Crystal record: KBa2O6At (R-3)

KBa2O6At was modelled from RbSr2O6At (R-3; itself a constructed crystal) by replacing Sr by Ba, then replacing Rb by K.

Our DFT code relaxed the cell in r2SCAN, with our DFT code's soft PAW datasets, plane waves to 620 eV, Gaussian smearing of 0.02 eV. A copy was also relaxed with the hybrid HSE06 (our DFT code) and PBEsol (our DFT code).

Computing times, on virtual CPUs of a shared Intel Xeon server
Method | k-points | One run
r2SCAN (our DFT code) | 5×5×5 | 1.9 min on 1 CPU
PBEsol (our DFT code) | 5×5×5 | 85 s on 1 CPU
LAK (VASP) | 5×5×5 | not given
HSE06 (our DFT code) | 3×3×3 | 47 s on 2 CPUs
HISS (our DFT code) | 3×3×3 | 1.7 min on 1 CPU
One run is the wall time to compute the 10-atom cell from scratch, at fixed geometry with those k-points, plus any analysis of its bands, orbitals and charges, which differs between methods. Semilocal runs correct the energies, forces and stresses of HSE06 (our DFT code) and HISS (our DFT code) for a coarse k-mesh, and a single run's time leaves them out.

Spin-orbit coupling splits the 6p bands of At by 2 eV or more, so the gaps, masses and densities of states of a method without it are rough. The HSE06 k-mesh is coarse, which can put its gap about 0.05 eV off.

The crystal is trigonal (R-3). Its primitive cell in extended XYZ format, in Å:
10
Lattice="3.1856 1.8392 4.9402 -3.1856 1.8392 4.9402 0 -3.6784 4.9402" pbc="T T T"
O -1.083 1.213 6.256
O 1.083 -1.213 8.564
O -0.509 -1.544 6.256
O 0.509 1.544 8.564
O 1.592 0.332 6.256
O -1.592 -0.332 8.564
K 0 0 0
Ba 0 0 3.772
Ba 0 0 11.049
At 0 0 7.41

K has 6 O at 2.56 Å; Ba has 6 O at 2.70 to 2.97 Å; At has 6 O at 1.99 Å.

At 0 K, r2SCAN finds no imaginary vibration at the zone centre, though PBEsol finds almost no stiffness against one strain.

Property | r2SCAN | HSE06 | PBEsol
Band gap (eV) | 2.02 | 3.22 | 1.42
Formation energy (eV/atom) | −1.830 | −1.642 | −1.730
Volume per atom (Å³) | 17.37 | 17.48 | 17.15
Mean static permittivity | 13.2 | n/a | 14.0
Harmonic-mean electron mass (m_e) | 0.779 | 0.733 | 0.729
Harmonic-mean hole mass (m_e) | 2.27 | 2.07 | 2.07

In r2SCAN the gap is indirect; the valence edge is mainly O p; the conduction edge is mainly O p. The hybrid HISS in our DFT code disagrees on the band gap, giving 4.26 eV.